Relaxed crystal structures

SrCaZn2As3 (C2/m), relaxed in r2SCAN:
{"group": "C2/m", "cell": {"a": 15.886, "b": 4.252, "c": 11.813, "beta": 126.95}, "sites": [["Sr", "4i", 0.1065, 0, 0.449], ["Ca", "4i", 0.2332, 0, 0.8364], ["Zn", "4i", 0.0883, 0, 0.1475], ["Zn", "4i", 0.4571, 0, 0.1833], ["As", "4i", 0.1177, 0, 0.9623], ["As", "4i", 0.3488, 0, 0.7087], ["As", "4i", 0.4206, 0, 0.3712]]}

C3As4 (P-43m), relaxed in r2SCAN:
{"group": "P-43m", "cell": {"a": 4.566}, "sites": [["C", "3c", 0, 0.5, 0.5], ["As", "4e", 0.2288, 0.2288, 0.2288]]}
